Relaxed point defects in CuKO4In2 (P-3m1)

Each is one defect in a periodic cell, named by the atoms that it adds and removes. Nearby atoms may have rearranged, and its site needn't be the most stable one. Unless it was free, the lattice is the bulk crystal's, which may come from another functional.

One O vacancy (Cu9In18K9O35, charge +1, atomic moments summing to 0.6 μB), loosely relaxed in r2SCAN:
71
Lattice="9.9255 0 0 4.9627 8.5957 0 0 0 11.8769" pbc="T T T"
Cu 4.965 2.853 0.004
Cu 6.633 5.727 0.006
Cu 13.217 5.73 0.004
Cu 8.322 8.563 0.002
Cu 11.537 8.569 0.002
O 9.927 0.005 1.822
O 4.964 2.865 1.828
O 8.278 2.866 1.823
O 11.575 2.865 1.824
O 3.308 5.73 1.828
O 6.62 5.73 1.83
O 9.926 5.736 1.823
O 8.277 8.593 1.825
O 11.578 8.594 1.826
In 3.308 1.906 2.872
In 6.619 1.908 2.873
In 9.926 1.91 2.882
In 4.963 4.774 2.876
In 8.275 4.777 2.876
In 11.576 4.777 2.874
In 6.62 7.643 2.872
In 9.927 7.641 2.888
In 13.233 7.642 2.873
O 1.649 0.956 4.025
O 4.962 0.959 4.018
O 8.274 0.956 4.026
O 3.304 3.817 4.013
O 6.619 3.817 4.016
O 9.925 3.814 4.027
O 4.962 6.688 4.014
O 8.267 6.683 4.018
O 11.583 6.682 4.018
K 3.311 -0.001 5.922
K 6.617 -0.001 5.923
K 1.685 2.885 5.894
K 4.963 2.864 5.923
K 8.245 2.886 5.897
K 3.309 5.733 5.924
K 6.619 5.734 5.925
K 9.927 5.736 5.922
K 4.965 8.568 5.898
O 9.927 7.641 7.849
O 3.276 1.908 7.873
O 6.65 1.91 7.871
O 4.963 4.776 7.863
O 8.286 4.752 7.867
O 11.564 4.75 7.87
O 6.602 7.667 7.87
O 13.251 7.668 7.871
In 4.963 0.955 8.98
In 3.313 3.823 9.003
In 6.611 3.825 9.001
In 4.963 6.678 9.005
In 8.27 6.686 8.98
In 11.581 6.687 8.979
In 1.715 0.918 9.076
In 8.214 0.921 9.072
In 9.926 3.893 9.07
O 9.926 0.031 10.039
O 4.962 2.854 10.046
O 8.299 2.854 10.037
O 11.549 2.85 10.04
O 6.627 5.734 10.048
O 13.222 5.734 10.047
O 9.925 5.772 10.049
O 8.308 8.574 10.052
O 11.546 8.576 10.05
Cu 9.922 0.05 11.874
Cu 8.316 2.86 11.874
Cu 11.528 2.855 11.875
Cu 9.922 5.784 11.876

One K vacancy (Cu9In18K8O36, charge -1), loosely relaxed in r2SCAN:
71
Lattice="9.9255 0 0 4.9627 8.5957 0 0 0 11.8769" pbc="T T T"
Cu 4.965 2.865 0.004
O 4.963 2.864 1.833
O 8.277 2.875 1.821
O 11.575 2.874 1.823
O 6.629 5.729 1.823
O 9.926 5.729 1.821
O 13.222 5.727 1.824
O 4.963 8.593 1.814
O 8.278 8.584 1.822
O 11.573 8.584 1.822
In 3.306 1.906 2.875
In 6.62 1.906 2.875
In 9.924 1.893 2.895
In 4.962 4.776 2.876
In 8.271 4.773 2.888
In 11.578 4.774 2.889
In 6.604 7.646 2.897
In 9.925 7.638 2.889
In 13.245 7.646 2.896
O 4.961 0.948 4.019
O 1.669 0.962 3.963
O 8.253 0.962 3.964
O 3.303 3.818 4.019
O 6.618 3.819 4.018
O 9.924 3.818 4.013
O 4.961 6.662 3.964
O 8.271 6.681 4.013
O 11.576 6.681 4.014
K 3.186 0 5.934
K 1.594 2.756 5.933
K 8.336 2.755 5.934
K 4.966 2.864 5.928
K 9.927 5.729 5.939
K 3.372 5.837 5.933
K 6.555 5.838 5.934
K 11.708 8.595 5.934
O 8.274 4.775 7.849
O 11.588 4.775 7.848
O 9.931 7.645 7.848
O 3.316 1.914 7.853
O 6.621 1.913 7.854
O 9.931 1.931 7.902
O 4.968 4.774 7.853
O 6.64 7.632 7.903
O 13.222 7.631 7.903
In 1.647 0.949 8.969
In 8.288 0.948 8.97
In 4.966 0.957 8.979
In 3.313 3.82 8.98
In 6.62 3.821 8.979
In 9.93 3.817 8.991
In 4.966 6.698 8.97
In 8.272 6.687 8.991
In 11.587 6.687 8.992
O 3.318 0.009 10.047
O 6.614 0.009 10.047
O 1.669 2.865 10.049
O 8.263 2.865 10.047
O 3.317 5.719 10.049
O 6.615 5.72 10.048
O 9.929 5.73 10.038
O 4.966 2.865 10.05
O 4.967 8.593 10.05
Cu 1.663 2.878 11.875
Cu 8.266 2.878 11.873
Cu 3.302 5.716 11.876
Cu 6.626 5.718 11.874
Cu 9.927 5.73 11.867
Cu 4.965 8.588 11.871
Cu 8.286 8.593 11.873
Cu 11.565 8.593 11.874

One Cu vacancy (Cu8In18K9O36, charge -1), relaxed in r2SCAN:
71
Lattice="9.9255 0 0 4.9627 8.5957 0 0 0 11.8769" pbc="T T T"
Cu 6.515 0.002 0.001
Cu 4.964 2.867 0.003
Cu 11.629 2.955 -0.001
Cu 3.258 5.641 0.001
Cu 6.666 5.644 0
Cu 8.373 8.595 -0.001
O 3.331 0.008 1.827
O 6.594 0.007 1.829
O 1.671 2.884 1.827
O 4.963 2.866 1.838
O 8.255 2.884 1.826
O 3.301 5.71 1.829
O 6.623 5.71 1.828
O 9.925 5.732 1.831
O 0.001 0.002 1.871
In 9.924 1.876 2.835
In 6.585 7.659 2.835
In 13.264 7.66 2.836
In 3.306 1.91 2.891
In 6.619 1.91 2.892
In 4.962 4.778 2.892
In 8.27 4.774 2.891
In 11.578 4.775 2.892
In 9.924 7.642 2.891
O 1.677 0.969 4.035
O 4.96 0.959 4.035
O 8.244 0.968 4.036
O 3.309 3.817 4.036
O 6.61 3.818 4.036
O 9.922 3.805 4.01
O 4.96 6.656 4.036
O 8.257 6.69 4.009
O 11.589 6.691 4.01
K 0 0 5.94
K 3.301 0 5.939
K 6.624 0.001 5.939
K 1.65 2.859 5.939
K 4.963 2.865 5.948
K 8.274 2.858 5.939
K 3.312 5.737 5.939
K 6.613 5.738 5.939
K 9.925 5.73 5.931
O 9.927 1.94 7.842
O 8.277 4.779 7.841
O 11.579 4.779 7.841
O 6.645 7.627 7.842
O 9.928 7.638 7.841
O 13.209 7.626 7.842
O 3.299 1.904 7.868
O 6.631 1.905 7.868
O 4.964 4.791 7.868
In 1.622 0.936 9.042
In 8.303 0.935 9.042
In 4.964 0.954 8.986
In 3.309 3.821 8.986
In 6.617 3.82 8.985
In 9.926 3.819 8.984
In 4.962 6.721 9.042
In 8.27 6.686 8.984
In 11.582 6.686 8.985
O 4.962 2.864 10.046
O 8.264 2.886 10.047
O 11.586 2.886 10.048
O 6.633 5.712 10.049
O 9.925 5.729 10.039
O 13.216 5.712 10.05
O 4.962 8.594 10.008
O 8.293 8.589 10.048
O 11.557 8.588 10.05
Cu 8.221 2.952 11.875
Cu 9.924 5.729 11.874

One In vacancy (Cu9In17K9O36, charge -3), loosely relaxed in r2SCAN:
71
Lattice="9.9255 0 0 4.9627 8.5957 0 0 0 11.8769" pbc="T T T"
Cu 3.321 0 0.001
Cu 6.604 0 0.001
Cu 1.762 2.941 -0.001
Cu 4.963 2.874 0.002
Cu 3.308 5.72 0.004
Cu 6.617 5.721 0.006
Cu 9.925 5.737 -0.001
Cu 4.963 8.468 0.004
O 4.962 2.849 1.834
O 1.839 2.977 1.78
O 8.08 2.982 1.776
O 6.634 5.741 1.838
O 13.219 5.74 1.836
O 9.928 5.764 1.807
O 4.964 8.379 1.782
O 8.299 8.584 1.808
O 11.553 8.582 1.808
In 3.243 1.903 2.903
In 6.681 1.902 2.901
In 8.313 4.73 2.904
In 11.539 4.728 2.904
In 4.963 4.775 2.871
In 9.925 7.643 2.911
In 6.595 7.701 2.904
In 13.256 7.7 2.903
O 4.961 0.956 4.023
O 8.273 6.688 4.025
O 11.578 6.686 4.024
O 3.339 3.838 4.077
O 6.585 3.837 4.077
O 4.96 6.65 4.076
O 1.891 0.818 4.164
O 8.033 0.818 4.162
O 9.925 4.096 4.165
K 9.927 0.076 5.769
K 8.337 2.826 5.769
K 11.518 2.827 5.77
K 4.964 2.841 5.893
K 6.636 5.746 5.892
K 13.217 5.746 5.893
K 11.504 8.554 5.949
K 9.926 5.823 5.95
K 8.348 8.554 5.95
O 9.928 1.913 7.846
O 3.313 1.907 7.858
O 6.617 1.907 7.856
O 4.965 4.78 7.852
O 8.276 4.786 7.853
O 11.579 4.785 7.854
O 6.626 7.643 7.858
O 9.928 7.644 7.921
O 13.229 7.644 7.857
In 1.646 0.961 8.982
In 4.964 0.962 9.01
In 8.28 0.961 8.98
In 3.301 3.819 8.971
In 6.626 3.818 8.97
In 9.926 3.814 8.975
In 4.963 6.698 8.975
In 8.266 6.684 9.011
In 11.585 6.684 9.011
O 3.298 0.007 10.042
O 6.627 0.007 10.042
O 9.924 0.001 10.035
O 4.963 2.878 10.027
O 8.271 2.868 10.029
O 11.58 2.869 10.03
O 3.317 5.725 10.03
O 6.607 5.724 10.031
O 9.925 5.718 10.04
Cu 8.16 2.941 11.874

One interstitial O atom (Cu9In18K9O37, charge -2), loosely relaxed in r2SCAN:
73
Lattice="9.9255 0 0 4.9627 8.5957 0 0 0 11.8769" pbc="T T T"
Cu 3.312 0.056 0.08
Cu 1.708 2.838 0.079
Cu 4.912 2.834 0.075
O 13.232 5.807 1.739
O 11.646 8.553 1.738
O 14.816 8.552 1.732
O 8.269 2.861 1.793
O 6.612 5.728 1.793
O 9.928 5.73 1.794
O 3.307 0.067 1.896
O 1.713 2.829 1.895
O 4.902 2.828 1.893
In 6.619 1.887 2.812
In 9.916 1.887 2.808
In 4.945 4.785 2.812
In 8.269 4.772 2.849
In 11.591 4.787 2.812
In 6.594 7.64 2.809
In 9.943 7.641 2.811
In 13.232 7.637 2.905
In 3.305 1.906 3.322
O 1.4 0.806 3.913
O 5.212 0.805 3.92
O 3.305 4.107 3.922
O 8.269 0.96 3.999
O 6.647 3.835 3.951
O 9.889 3.834 3.95
O 8.267 6.643 3.95
O 4.968 6.677 4
O 11.57 6.678 4.002
O 3.304 1.901 5.342
K 0.052 0.029 5.924
K 6.576 0.025 5.923
K 8.275 2.845 5.879
K 3.311 5.683 5.923
K 6.602 5.741 5.88
K 9.947 5.739 5.878
K 5.197 3 5.964
K 11.347 3.009 5.966
K 8.28 8.314 5.967
O 8.28 4.779 7.833
O 13.241 7.644 7.816
O 6.635 1.916 7.893
O 9.922 1.917 7.895
O 4.978 4.787 7.893
O 11.579 4.787 7.896
O 6.622 7.632 7.896
O 9.936 7.632 7.897
O 3.316 1.913 8.081
In 1.67 0.962 9.042
In 4.96 0.962 9.043
In 8.276 0.959 8.962
In 3.315 3.813 9.043
In 6.624 3.822 9.008
In 9.931 3.823 9.012
In 4.97 6.686 8.963
In 8.278 6.686 9.013
In 11.584 6.686 8.964
O 8.275 2.872 10.042
O 6.626 5.727 10.042
O 9.926 5.728 10.044
O 13.239 5.752 10.001
O 11.602 8.586 10.001
O 14.876 8.587 9.996
O 5.004 2.887 10.118
O 11.549 2.886 10.122
O 8.276 8.555 10.123
Cu 13.227 5.837 11.817
Cu 11.67 8.533 11.816
Cu 14.796 8.538 11.81
Cu 8.267 2.869 11.863
Cu 6.619 5.723 11.863
Cu 9.931 5.731 11.864

One interstitial O atom (Cu9In18K9O37, charge -1, atomic moments summing to 0.9 μB), loosely relaxed in r2SCAN:
73
Lattice="9.9255 0 0 4.9627 8.5957 0 0 0 11.8769" pbc="T T T"
Cu 3.338 0.066 0.022
Cu 4.941 2.85 0.033
Cu 1.729 2.856 0.023
Cu 9.937 5.733 0.004
O 14.813 8.555 1.725
O 3.318 0.043 1.849
O 8.226 2.875 1.806
O 6.604 5.687 1.794
O 9.924 5.732 1.819
O 13.223 5.768 1.8
O 11.605 8.572 1.804
O 4.908 2.833 1.864
O 1.692 2.855 1.851
In 9.883 1.902 2.781
In 6.588 7.604 2.773
In 6.601 1.892 2.871
In 4.941 4.777 2.863
In 8.255 4.769 2.872
In 11.586 4.781 2.864
In 9.931 7.645 2.864
In 13.237 7.641 2.904
In 3.287 1.9 3.091
O 1.383 0.793 3.819
O 5.113 0.872 4
O 8.267 0.961 3.996
O 6.602 3.814 4.006
O 9.878 3.818 3.957
O 3.317 3.998 3.99
O 4.968 6.681 3.995
O 8.245 6.65 3.958
O 11.567 6.678 4.03
O 2.793 1.63 5.105
K 6.674 0.007 5.944
K 0.167 0.096 5.918
K 4.85 2.8 5.925
K 8.219 2.845 5.902
K 6.58 5.701 5.901
K 9.946 5.748 5.921
K 3.345 5.767 5.942
K 11.31 3.188 6.044
K 8.43 8.226 6.039
O 8.32 4.796 7.841
O 6.635 1.922 7.86
O 9.94 1.95 7.89
O 4.987 4.776 7.857
O 11.618 4.839 7.947
O 6.665 7.627 7.881
O 10.003 7.634 7.942
O 13.285 7.665 7.854
O 3.355 1.93 7.97
In 1.698 0.972 8.978
In 4.994 0.969 9.036
In 8.308 0.98 8.973
In 3.344 3.83 9.035
In 6.646 3.829 8.964
In 9.949 3.839 9.039
In 5.009 6.695 8.968
In 8.306 6.69 9.03
In 11.634 6.712 9.039
O 0.036 0.012 9.989
O 8.279 2.885 10.046
O 6.646 5.718 10.035
O 3.376 5.755 10.05
O 3.333 -0.001 10.072
O 6.678 0.035 10.052
O 1.673 2.876 10.072
O 5.019 2.891 10.079
O 9.951 5.74 10.068
Cu 14.847 8.567 11.8
Cu 6.686 0.005 11.872
Cu 8.22 2.896 11.868
Cu 6.623 5.668 11.855
Cu 3.353 5.779 11.87

One interstitial K atom (Cu9In18K10O36, charge +1), loosely relaxed in r2SCAN:
73
Lattice="9.9255 0 0 4.9627 8.5957 0 0 0 11.8769" pbc="T T T"
Cu 8.276 2.928 0.004
Cu 5.689 3.286 0.025
Cu 10.866 3.292 0.021
Cu 6.668 5.709 0.003
Cu 9.888 5.71 0.002
Cu 8.282 7.773 0.024
O 0.004 0.002 1.821
O 6.608 0.001 1.822
O 4.999 2.886 1.803
O 8.271 2.882 1.831
O 11.541 2.887 1.805
O 3.305 5.721 1.822
O 6.63 5.723 1.831
O 9.912 5.723 1.83
O 8.271 8.552 1.807
In 6.616 1.908 2.896
In 9.923 1.908 2.895
In 4.961 4.775 2.897
In 8.269 4.774 2.923
In 11.577 4.775 2.9
In 6.614 7.639 2.896
In 9.925 7.638 2.9
In 13.232 7.638 2.875
In 3.306 1.908 2.981
O 8.268 0.95 4.011
O 1.656 0.955 4.029
O 4.955 0.956 4.031
O 3.306 3.812 4.031
O 6.61 3.815 4.034
O 9.924 3.815 4.035
O 4.957 6.684 4.012
O 8.267 6.687 4.035
O 11.578 6.683 4.016
K 8.271 2.852 5.938
K 6.605 5.737 5.938
K 9.934 5.736 5.939
K 13.235 5.738 5.947
K 11.586 8.594 5.947
K 14.882 8.593 5.946
K 3.305 0.002 5.965
K 1.654 2.862 5.965
K 4.959 2.863 5.966
O 8.273 4.779 7.837
O 3.307 1.911 7.948
O 6.616 1.906 7.87
O 9.929 1.905 7.868
O 4.957 4.78 7.869
O 11.59 4.778 7.867
O 6.613 7.649 7.868
O 13.235 7.644 7.876
O 9.931 7.651 7.866
In 1.637 0.947 9.014
In 4.975 0.95 9.013
In 8.272 0.959 8.996
In 3.309 3.836 9.013
In 6.622 3.825 8.961
In 9.92 3.824 8.959
In 4.964 6.687 8.996
In 8.271 6.683 8.958
In 11.577 6.687 8.991
O 9.917 5.727 10.05
O 5.016 2.897 10.114
O 8.271 2.878 10.052
O 11.524 2.897 10.11
O 6.626 5.727 10.051
O 13.23 5.737 10.056
O 8.269 8.535 10.11
O 11.583 8.592 10.056
O 14.879 8.592 10.057
K 3.307 1.914 11.831
Cu 13.219 5.756 11.876
Cu 11.597 8.569 11.875
Cu 14.85 8.572 11.875

One interstitial Cu atom (Cu10In18K9O36, charge +1), relaxed in r2SCAN:
73
Lattice="9.9255 0 0 4.9627 8.5957 0 0 0 11.8769" pbc="T T T"
Cu 4.955 2.862 0.002
Cu 8.284 2.878 -0.001
Cu 6.634 5.733 -0.001
Cu 9.937 5.731 -0.001
Cu 13.21 5.727 0
Cu 11.568 8.573 0
Cu 1.649 0.956 0.633
O 3.311 0.003 1.815
O 1.659 2.861 1.813
O 4.953 2.859 1.831
O 8.282 2.863 1.828
O 6.621 5.74 1.828
O 9.933 5.733 1.831
O 13.226 5.731 1.831
O 11.577 8.587 1.831
O 14.882 8.591 1.81
In 3.338 1.926 2.941
In 6.617 1.91 2.874
In 9.894 1.924 2.933
In 4.964 4.774 2.875
In 8.272 4.775 2.877
In 11.579 4.786 2.911
In 6.614 7.605 2.932
In 9.936 7.632 2.912
In 13.218 7.63 2.91
O 4.965 0.946 4.022
O 8.266 0.946 4.019
O 1.649 0.951 3.982
O 3.303 3.823 4.022
O 6.616 3.818 4.003
O 9.929 3.82 4.02
O 4.953 6.684 4.018
O 8.274 6.686 4.02
O 11.577 6.682 4.035
K 6.619 0 5.949
K 4.969 2.868 5.95
K 3.311 5.731 5.949
K 9.924 5.729 5.949
K 0.005 0.001 5.965
K 3.3 0.002 5.963
K 1.653 2.855 5.963
K 8.268 2.866 5.952
K 6.617 5.726 5.952
O 11.583 4.781 7.849
O 9.931 7.64 7.85
O 3.299 1.903 7.878
O 6.62 1.917 7.859
O 9.941 1.902 7.886
O 4.971 4.774 7.86
O 8.269 4.774 7.86
O 13.234 7.64 7.853
O 6.619 7.658 7.887
In 1.659 0.956 9.048
In 4.971 0.959 8.977
In 8.262 0.957 8.982
In 3.317 3.823 8.976
In 6.619 3.82 9.01
In 9.922 3.826 8.979
In 4.962 6.676 8.982
In 8.275 6.679 8.981
In 11.58 6.685 8.984
O 4.959 2.862 10.054
O 8.277 2.864 10.052
O 11.584 2.92 10.051
O 6.62 5.734 10.052
O 9.928 5.73 10.05
O 13.23 5.727 10.051
O 8.322 8.572 10.053
O 11.576 8.591 10.052
O 14.841 8.567 10.051
Cu 11.603 3.176 11.859
Cu 14.624 8.443 11.857
Cu 8.546 8.465 11.862

One interstitial In atom (Cu9In19K9O36, charge +3), loosely relaxed in r2SCAN:
73
Lattice="9.9255 0 0 4.9627 8.5957 0 0 0 11.8769" pbc="T T T"
Cu 4.849 2.788 0.03
Cu 7.191 3.317 0.037
Cu 3.306 5.599 0.023
Cu 9.957 5.559 0.025
Cu 6.615 5.687 0.045
Cu 0.048 0.004 0.089
Cu 3.32 0.003 0.09
In 9.723 2.636 0.054
Cu 2.216 2.993 0.054
Cu 11.564 8.589 0.077
O 8.36 2.807 1.716
O 1.641 2.809 1.849
O 4.954 2.789 1.842
O 9.947 5.63 1.836
O 3.316 5.657 1.839
O 6.635 5.673 1.851
O 11.6 8.543 1.887
O 4.988 8.593 1.886
O 8.276 8.552 1.901
In 6.622 1.832 2.933
In 4.971 4.714 2.904
In 8.294 4.724 2.929
In 6.641 7.578 2.949
In 9.938 7.58 2.93
In 13.246 7.57 2.922
In 3.329 1.838 2.984
In 11.602 4.728 2.953
In 9.949 1.826 3.109
O 6.655 3.737 3.983
O 3.322 3.757 4.042
O 4.977 6.629 4.023
O 8.292 6.615 4.04
O 11.588 6.628 4.04
O 1.678 0.887 4.102
O 4.982 0.894 4.068
O 8.267 0.901 4.063
O 9.93 3.754 4.062
K 1.688 2.822 6
K 4.994 2.82 5.977
K 8.258 2.82 6.003
K 3.326 5.707 5.97
K 6.631 5.688 5.97
K 9.931 5.706 5.974
K 4.97 8.53 6.024
K 8.295 8.53 6.009
K 11.586 8.546 6.011
O 3.319 1.879 7.935
O 8.255 4.738 7.936
O 4.978 4.755 7.898
O 11.597 4.761 7.887
O 6.651 1.907 7.989
O 9.927 1.884 7.959
O 6.619 7.611 7.956
O 9.933 7.601 7.964
O 13.254 7.622 7.958
In 9.942 3.823 8.915
In 1.682 0.922 9.043
In 3.319 3.805 8.973
In 6.6 3.81 9.023
In 4.965 6.654 9.041
In 4.968 0.915 9.075
In 8.27 0.918 9.068
In 8.277 6.667 9.073
In 11.592 6.663 9.064
O 4.933 2.842 10.099
O 11.56 2.853 10.142
O 9.934 5.647 10.098
O 3.314 5.674 10.088
O 6.615 5.701 10.113
O 8.269 8.575 10.149
O 11.589 8.574 10.14
O 0.02 0.003 10.166
O 8.371 2.824 10.283

One interstitial In atom (Cu9In19K9O36, charge +1), loosely relaxed in r2SCAN:
73
Lattice="9.9255 0 0 4.9627 8.5957 0 0 0 11.8769" pbc="T T T"
Cu 4.973 2.871 0.005
Cu 8.272 2.876 0.002
Cu 11.591 3.491 0.014
Cu 6.627 5.727 0.004
Cu 9.953 5.745 0.006
Cu 13.191 5.741 0.002
Cu 14.265 8.237 0.006
Cu 8.84 8.287 0.003
Cu 11.571 8.553 0.003
In 1.616 0.92 0.141
O 4.959 2.86 1.83
O 8.281 2.861 1.827
O 11.581 2.911 1.839
O 6.62 5.736 1.829
O 9.94 5.734 1.836
O 13.22 5.734 1.832
O 8.315 8.57 1.831
O 11.579 8.578 1.833
O 14.853 8.571 1.827
In 3.331 1.919 2.928
In 6.619 1.908 2.884
In 9.902 1.92 2.933
In 4.963 4.773 2.884
In 8.271 4.772 2.887
In 11.581 4.791 2.949
In 6.618 7.612 2.932
In 9.941 7.629 2.946
In 13.219 7.628 2.944
O 1.654 0.952 3.992
O 4.974 0.957 4.035
O 8.259 0.955 4.035
O 3.318 3.822 4.037
O 6.616 3.816 4.008
O 9.916 3.823 4.038
O 4.96 6.671 4.035
O 8.271 6.671 4.038
O 11.58 6.683 4.065
K 3.312 0 5.949
K 0 -0.001 5.951
K 6.622 0.009 5.96
K 1.656 2.867 5.95
K 4.977 2.873 5.954
K 8.263 2.871 5.955
K 3.32 5.729 5.96
K 6.618 5.719 5.955
K 9.92 5.727 5.961
O 11.586 4.788 7.849
O 9.938 7.642 7.848
O 3.304 1.909 7.868
O 6.622 1.92 7.876
O 9.938 1.909 7.871
O 4.971 4.777 7.876
O 8.272 4.777 7.874
O 13.231 7.641 7.855
O 6.621 7.655 7.87
In 1.658 0.961 8.964
In 4.973 0.96 8.977
In 8.268 0.958 8.982
In 3.316 3.829 8.979
In 6.62 3.825 9.024
In 9.926 3.83 8.98
In 4.962 6.683 8.982
In 8.278 6.683 8.978
In 11.581 6.688 8.975
O 4.957 2.863 10.058
O 8.282 2.864 10.056
O 11.582 2.953 10.066
O 6.62 5.745 10.058
O 9.935 5.739 10.06
O 13.225 5.737 10.057
O 8.346 8.559 10.06
O 11.58 8.587 10.058
O 14.819 8.557 10.073

One interstitial In atom (Cu9In19K9O36, charge +2, atomic moments summing to 0.9 μB), loosely relaxed in r2SCAN:
73
Lattice="9.9255 0 0 4.9627 8.5957 0 0 0 11.8769" pbc="T T T"
In 9.698 2.503 0.026
Cu 4.89 2.828 0.039
Cu 2.217 3.01 0.05
Cu 3.315 5.61 0.034
Cu 6.62 5.674 0.047
Cu 3.321 0 0.087
Cu 7.286 3.273 0.063
Cu 9.945 5.577 0.05
Cu 4.977 8.506 0.084
Cu 11.573 8.589 0.068
O 8.275 2.824 1.812
O 1.707 2.819 1.875
O 4.963 2.807 1.858
O 9.943 5.639 1.869
O 3.322 5.665 1.853
O 6.63 5.676 1.862
O 11.598 8.548 1.884
O 4.98 8.56 1.901
O 8.277 8.552 1.902
In 4.971 4.722 2.934
In 9.941 7.579 2.927
In 13.24 7.576 2.94
In 3.334 1.848 2.988
In 6.623 1.844 2.954
In 8.283 4.725 2.954
In 11.606 4.726 2.961
In 6.637 7.581 2.958
In 9.955 1.839 3.071
O 6.631 3.757 4.037
O 4.973 6.633 4.046
O 1.676 0.89 4.1
O 4.981 0.894 4.068
O 8.278 0.899 4.072
O 3.33 3.77 4.07
O 9.935 3.757 4.07
O 8.289 6.626 4.051
O 11.588 6.63 4.05
K 1.679 2.824 6
K 4.984 2.819 5.98
K 8.266 2.823 5.996
K 3.322 5.708 5.974
K 6.629 5.697 5.972
K 9.933 5.706 5.975
K 4.972 8.539 6.013
K 8.294 8.532 6.002
K 11.582 8.541 5.996
O 3.325 1.872 7.917
O 6.626 1.888 7.94
O 4.978 4.76 7.889
O 8.268 4.758 7.911
O 11.594 4.768 7.886
O 6.625 7.611 7.939
O 9.934 7.602 7.949
O 13.243 7.615 7.934
O 9.93 1.885 7.954
In 9.94 3.826 8.944
In 1.68 0.919 9.04
In 8.26 0.916 9.038
In 3.326 3.806 8.97
In 6.609 3.808 8.998
In 4.966 6.659 9.029
In 4.965 0.916 9.058
In 8.28 6.667 9.064
In 11.59 6.663 9.059
O 4.951 2.847 10.097
O 1.691 2.862 10.103
O 3.321 5.681 10.093
O 6.615 5.7 10.108
O 9.933 5.664 10.108
O 4.968 8.57 10.139
O 8.272 8.575 10.144
O 11.587 8.575 10.127
O 8.272 2.85 10.174

O in place of one K atom (Cu9In18K8O37, charge -1), loosely relaxed in r2SCAN:
72
Lattice="9.9255 0 0 4.9627 8.5957 0 0 0 11.8769" pbc="T T T"
Cu 3.378 0.04 0.006
Cu 6.565 0.037 0.005
Cu 4.964 2.843 0.006
Cu 8.262 2.913 0.002
Cu 11.583 2.89 0.003
Cu 3.34 5.727 0.019
Cu 6.573 5.723 0.009
Cu 9.919 5.745 0.01
Cu 4.958 8.587 0.011
O 3.362 0.035 1.824
O 6.589 0.027 1.825
O 9.926 0.03 1.833
O 4.963 2.871 1.831
O 8.272 2.944 1.822
O 11.585 2.928 1.825
O 6.578 5.784 1.848
O 9.926 5.772 1.839
O 3.342 5.788 1.856
In 3.313 1.941 2.887
In 6.617 1.945 2.875
In 9.925 1.949 2.893
In 4.959 4.756 2.86
In 8.266 4.821 2.902
In 11.583 4.816 2.896
In 6.657 7.728 2.859
In 9.936 7.672 2.926
In 13.216 7.728 2.902
O 1.689 1.018 3.924
O 8.235 1.047 3.916
O 4.99 6.751 3.947
O 4.967 0.976 4.035
O 3.322 3.851 4.013
O 6.596 3.864 4.015
O 9.927 3.864 4.027
O 8.258 6.72 4.008
O 11.599 6.711 4.015
O 4.813 7.51 5.275
K 4.973 2.829 5.949
K 8.332 2.769 5.949
K 8.055 8.576 5.948
K 11.895 8.558 5.942
K 11.49 2.727 5.95
K 13.195 5.683 6.013
K 6.567 5.806 5.983
K 9.914 5.765 5.968
O 3.297 1.901 7.856
O 6.627 1.893 7.859
O 9.918 1.909 7.927
O 4.959 4.739 7.884
O 11.56 4.749 7.897
O 8.271 4.76 7.88
O 9.927 7.63 7.863
O 6.65 7.608 7.963
O 13.199 7.594 7.974
In 1.639 0.924 8.991
In 4.96 0.94 8.958
In 8.28 0.922 8.995
In 3.305 3.794 9.006
In 6.612 3.799 8.993
In 9.915 3.795 9.013
In 4.959 6.678 8.969
In 8.269 6.677 9.025
In 11.572 6.673 9.033
O 3.329 0.01 10.066
O 6.589 0.009 10.066
O 1.658 2.84 10.062
O 4.962 2.833 10.059
O 8.25 2.845 10.061
O 3.312 5.688 10.074
O 6.602 5.694 10.065
O 9.916 5.712 10.064
O 4.96 8.573 10.074

O in place of one K atom (Cu9In18K8O37, charge -3), loosely relaxed in r2SCAN:
72
Lattice="9.9255 0 0 4.9627 8.5957 0 0 0 11.8769" pbc="T T T"
Cu 3.385 0.027 0.009
Cu 6.555 0.008 0.017
Cu 11.593 2.894 -0.001
Cu 4.946 8.554 0.002
Cu 9.908 5.712 0.088
O 4.961 2.835 1.745
O 8.299 2.922 1.807
O 11.572 2.902 1.814
O 6.699 5.714 1.795
O 13.174 5.729 1.812
O 11.573 8.546 1.835
O 4.964 8.586 1.817
O 8.309 8.561 1.826
O 9.927 5.726 1.907
In 3.32 1.905 2.846
In 6.61 1.911 2.819
In 4.968 4.733 2.773
In 9.931 1.896 2.884
In 8.269 4.771 2.95
In 11.592 4.771 2.932
In 6.605 7.636 2.909
In 9.938 7.642 2.945
In 13.281 7.648 2.998
O 4.991 6.535 3.801
O 1.712 0.991 3.872
O 8.212 1.036 3.853
O 4.966 0.959 4.02
O 3.318 3.792 4.002
O 6.609 3.797 3.997
O 8.271 6.69 4.049
O 9.934 3.81 4.051
O 11.582 6.677 4.056
K 11.446 2.636 5.937
K 8.389 2.654 5.936
K 4.981 2.861 5.901
K 3.421 5.913 5.937
K 6.417 6.029 5.926
O 4.778 8.146 5.921
K 7.983 8.586 5.942
K 9.917 5.754 5.975
K 11.975 8.575 5.953
O 3.295 1.914 7.825
O 6.624 1.914 7.831
O 4.957 4.772 7.827
O 8.277 4.781 7.861
O 11.555 4.771 7.87
O 9.917 7.624 7.877
O 9.922 1.97 7.995
O 6.723 7.627 8.035
O 13.098 7.606 8.077
In 4.959 0.95 8.922
In 3.3 3.827 8.946
In 6.612 3.832 8.938
In 4.95 6.732 8.874
In 1.64 0.95 8.994
In 8.271 0.947 8.991
In 9.918 3.826 9.025
In 8.283 6.681 9.065
In 11.543 6.67 9.093
O 4.958 2.86 9.97
O 6.579 5.698 10.043
O 3.349 0.052 10.074
O 6.555 0.054 10.082
O 1.686 2.873 10.06
O 8.225 2.88 10.056
O 3.332 5.68 10.059
O 9.906 5.709 10.13
O 14.881 8.589 10.065
Cu 4.961 2.834 11.788
Cu 8.261 2.944 11.872
Cu 6.662 5.698 11.861
Cu 13.21 5.71 11.874
